Relaxed structures from a DFT study of the reaction SiH2CH3* + H* → SiH2* + CH4(g) (elimination from an adsorbed fragment; the group's CH3 leaves with the other site's H) at neighbouring atoms of two dimers in one row (Si-SiH2CH3 and Si-H) on otherwise H-covered Si(001)-2×1

They can include metastable forms and reference structures, such as a clean host or a free molecule. Learned potentials proposed many of the starting structures, and made any amorphous part.

A slab (CH52Si113), relaxed in r2SCAN+rVV10 with the first 64 atoms held:
166
Lattice="15.3748 0 0 0 15.3748 0 0 0 27.5" pbc="T T F"
H 1.922 0.789 6
H 5.766 0.789 6
H 9.609 0.789 6
H 13.453 0.789 6
H 1.922 3.055 6
H 5.766 3.055 6
H 9.609 3.055 6
H 13.453 3.055 6
H 1.922 4.633 6
H 5.766 4.633 6
H 9.609 4.633 6
H 13.453 4.633 6
H 1.922 6.899 6
H 5.766 6.899 6
H 9.609 6.899 6
H 13.453 6.899 6
H 1.922 8.476 6
H 5.766 8.476 6
H 9.609 8.476 6
H 13.453 8.476 6
H 1.922 10.742 6
H 5.766 10.742 6
H 9.609 10.742 6
H 13.453 10.742 6
H 1.922 12.32 6
H 5.766 12.32 6
H 9.609 12.32 6
H 13.453 12.32 6
H 1.922 14.586 6
H 5.766 14.586 6
H 9.609 14.586 6
H 13.453 14.586 6
Si 1.922 1.922 6.968
Si 5.766 1.922 6.968
Si 9.609 1.922 6.968
Si 13.453 1.922 6.968
Si 1.922 5.766 6.968
Si 5.766 5.766 6.968
Si 9.609 5.766 6.968
Si 13.453 5.766 6.968
Si 1.922 9.609 6.968
Si 5.766 9.609 6.968
Si 9.609 9.609 6.968
Si 13.453 9.609 6.968
Si 1.922 13.453 6.968
Si 5.766 13.453 6.968
Si 9.609 13.453 6.968
Si 13.453 13.453 6.968
Si 0 1.922 8.327
Si 3.844 1.922 8.327
Si 7.687 1.922 8.327
Si 11.531 1.922 8.327
Si 0 5.766 8.327
Si 3.844 5.766 8.327
Si 7.687 5.766 8.327
Si 11.531 5.766 8.327
Si 0 9.609 8.327
Si 3.844 9.609 8.327
Si 7.687 9.609 8.327
Si 11.531 9.609 8.327
Si 0 13.453 8.327
Si 3.844 13.453 8.327
Si 7.687 13.453 8.327
Si 11.531 13.453 8.327
Si 3.876 0 9.684
Si 7.654 0 9.684
Si 11.563 0 9.685
Si 15.341 0 9.684
Si 3.876 3.844 9.684
Si 7.654 3.843 9.684
Si 11.565 3.843 9.683
Si 15.342 3.844 9.685
Si 3.876 7.687 9.683
Si 7.654 7.687 9.683
Si 11.565 7.687 9.683
Si 15.342 7.687 9.685
Si 3.876 11.531 9.684
Si 7.654 11.531 9.684
Si 11.565 11.532 9.683
Si 15.342 11.531 9.685
Si 1.922 0 10.958
Si 9.609 0 10.959
Si 1.922 3.844 10.959
Si 9.611 3.841 10.955
Si 1.922 7.687 10.959
Si 9.61 7.687 10.955
Si 1.922 11.53 10.959
Si 9.611 11.533 10.955
Si 5.765 0 11.126
Si 13.452 0 11.127
Si 5.765 3.844 11.125
Si 13.452 3.845 11.127
Si 5.764 7.687 11.125
Si 13.453 7.687 11.127
Si 5.765 11.531 11.125
Si 13.452 11.53 11.127
Si 1.922 1.922 12.274
Si 9.609 1.922 12.274
Si 1.922 5.766 12.275
Si 9.61 5.764 12.267
Si 1.923 9.609 12.276
Si 9.61 9.611 12.267
Si 1.922 13.453 12.274
Si 9.608 13.452 12.275
Si 5.765 1.922 12.527
Si 13.452 1.922 12.529
Si 5.765 5.766 12.526
Si 13.451 5.767 12.53
Si 5.765 9.609 12.526
Si 13.451 9.608 12.53
Si 5.765 13.453 12.527
Si 13.452 13.452 12.529
Si 0.109 1.922 13.768
Si 3.734 1.922 13.768
Si 7.795 1.923 13.768
Si 11.421 1.922 13.769
Si 0.109 5.766 13.768
Si 3.736 5.766 13.769
Si 7.8 5.771 13.757
Si 11.416 5.767 13.768
Si 0.109 9.609 13.768
Si 3.736 9.608 13.77
Si 7.8 9.604 13.756
Si 11.416 9.607 13.768
Si 0.109 13.452 13.768
Si 3.734 13.452 13.768
Si 7.795 13.452 13.768
Si 11.42 13.452 13.769
Si 0.718 0 14.987
Si 3.126 0 14.987
Si 8.403 0 14.987
Si 10.812 0 14.987
Si 0.718 3.844 14.987
Si 3.127 3.844 14.988
Si 8.4 3.85 14.983
Si 10.808 3.845 14.986
Si 0.719 7.687 14.988
Si 3.127 7.687 14.99
Si 8.377 7.688 15.004
Si 10.792 7.687 14.986
Si 0.719 11.53 14.987
Si 3.127 11.53 14.988
Si 8.4 11.525 14.983
Si 10.808 11.529 14.986
H 0.183 0 16.381
H 3.661 0 16.381
H 7.868 0 16.381
H 11.346 0 16.382
H 0.183 3.843 16.381
H 3.662 3.844 16.382
H 11.342 3.848 16.381
H 7.868 3.85 16.378
H 0.183 7.687 16.382
H 3.661 7.687 16.385
H 11.341 7.688 16.376
H 0.183 11.53 16.381
H 3.663 11.531 16.382
H 7.867 11.522 16.378
H 11.341 11.527 16.382
Si 7.414 7.69 17.15
H 6.505 8.867 17.247
H 6.572 6.468 17.283
H 9.37 6.885 18.441
H 9.312 8.648 18.425
C 8.703 7.746 18.506
H 8.229 7.74 19.49

A slab (H48Si113), relaxed in r2SCAN+rVV10 with the first 64 atoms held:
161
Lattice="15.3748 0 0 0 15.3748 0 0 0 27.5" pbc="T T F"
H 1.922 0.789 6
H 5.766 0.789 6
H 9.609 0.789 6
H 13.453 0.789 6
H 1.922 3.055 6
H 5.766 3.055 6
H 9.609 3.055 6
H 13.453 3.055 6
H 1.922 4.633 6
H 5.766 4.633 6
H 9.609 4.633 6
H 13.453 4.633 6
H 1.922 6.899 6
H 5.766 6.899 6
H 9.609 6.899 6
H 13.453 6.899 6
H 1.922 8.476 6
H 5.766 8.476 6
H 9.609 8.476 6
H 13.453 8.476 6
H 1.922 10.742 6
H 5.766 10.742 6
H 9.609 10.742 6
H 13.453 10.742 6
H 1.922 12.32 6
H 5.766 12.32 6
H 9.609 12.32 6
H 13.453 12.32 6
H 1.922 14.586 6
H 5.766 14.586 6
H 9.609 14.586 6
H 13.453 14.586 6
Si 1.922 1.922 6.968
Si 5.766 1.922 6.968
Si 9.609 1.922 6.968
Si 13.453 1.922 6.968
Si 1.922 5.766 6.968
Si 5.766 5.766 6.968
Si 9.609 5.766 6.968
Si 13.453 5.766 6.968
Si 1.922 9.609 6.968
Si 5.766 9.609 6.968
Si 9.609 9.609 6.968
Si 13.453 9.609 6.968
Si 1.922 13.453 6.968
Si 5.766 13.453 6.968
Si 9.609 13.453 6.968
Si 13.453 13.453 6.968
Si 0 1.922 8.327
Si 3.844 1.922 8.327
Si 7.687 1.922 8.327
Si 11.531 1.922 8.327
Si 0 5.766 8.327
Si 3.844 5.766 8.327
Si 7.687 5.766 8.327
Si 11.531 5.766 8.327
Si 0 9.609 8.327
Si 3.844 9.609 8.327
Si 7.687 9.609 8.327
Si 11.531 9.609 8.327
Si 0 13.453 8.327
Si 3.844 13.453 8.327
Si 7.687 13.453 8.327
Si 11.531 13.453 8.327
Si 7.656 0.001 9.687
Si 11.56 0.001 9.687
Si 15.339 -0.001 9.687
Si 3.873 3.843 9.681
Si 7.647 3.842 9.677
Si 11.569 3.842 9.677
Si 15.345 3.843 9.682
Si 3.882 7.689 9.688
Si 7.655 7.687 9.687
Si 11.559 7.686 9.687
Si 15.343 7.688 9.686
Si 3.878 11.532 9.684
Si 7.649 11.533 9.681
Si 11.566 11.533 9.679
Si 15.344 11.532 9.684
Si 3.881 15.373 9.688
Si 9.608 3.82 10.936
Si 9.61 11.554 10.942
Si 1.922 3.841 10.96
Si 1.924 7.691 10.96
Si 9.607 7.697 10.97
Si 1.923 11.533 10.958
Si 1.922 15.371 10.957
Si 9.609 15.364 10.965
Si 5.761 3.836 11.121
Si 13.455 3.832 11.121
Si 5.773 7.702 11.138
Si 13.448 7.694 11.126
Si 5.762 11.541 11.128
Si 13.453 11.542 11.122
Si 5.77 15.362 11.135
Si 13.447 15.367 11.13
Si 9.596 5.739 12.245
Si 1.92 1.918 12.274
Si 9.604 1.915 12.273
Si 1.922 5.766 12.272
Si 1.925 9.613 12.276
Si 9.578 9.642 12.264
Si 1.922 13.453 12.278
Si 9.583 13.45 12.291
Si 5.762 1.917 12.525
Si 13.45 1.916 12.531
Si 5.748 5.761 12.516
Si 13.474 5.761 12.514
Si 5.783 9.629 12.542
Si 13.458 9.621 12.524
Si 13.432 13.45 12.544
Si 5.795 13.447 12.552
Si 7.785 5.7 13.745
Si 11.428 5.676 13.73
Si 11.412 9.749 13.741
Si 0.109 1.917 13.769
Si 3.733 1.917 13.767
Si 7.791 1.892 13.765
Si 11.415 1.9 13.769
Si 0.116 5.764 13.775
Si 3.729 5.765 13.773
Si 0.111 9.617 13.77
Si 3.741 9.619 13.769
Si 7.809 9.817 13.792
Si 7.813 13.349 13.821
Si 3.743 13.45 13.764
Si 11.393 13.43 13.782
Si 0.102 13.451 13.765
Si 10.714 7.71 14.637
Si 8.318 7.736 14.795
Si 0.718 3.838 14.989
Si 3.126 3.838 14.988
Si 8.39 3.806 15.002
Si 10.794 3.806 15.008
Si 0.719 7.693 14.985
Si 3.128 7.695 14.984
Si 0.719 11.537 14.991
Si 3.127 11.537 14.993
Si 10.657 11.567 15.047
Si 8.379 15.332 14.974
Si 0.718 15.37 14.987
Si 3.127 15.368 14.986
Si 10.789 15.359 14.987
Si 8.237 11.558 15.35
H 10.961 7.689 16.292
H 0.183 0 16.381
H 3.659 0 16.38
H 7.862 0.007 16.375
H 11.331 0.005 16.379
H 0.182 3.843 16.383
H 3.661 3.843 16.382
H 7.851 3.836 16.394
H 11.349 3.851 16.394
H 0.184 7.688 16.38
H 3.658 7.687 16.381
H 0.178 11.53 16.383
H 3.661 11.533 16.387
H 11.384 11.521 16.355
Si 9.349 7.714 16.841
H 9.507 8.954 17.636
H 9.486 6.487 17.665
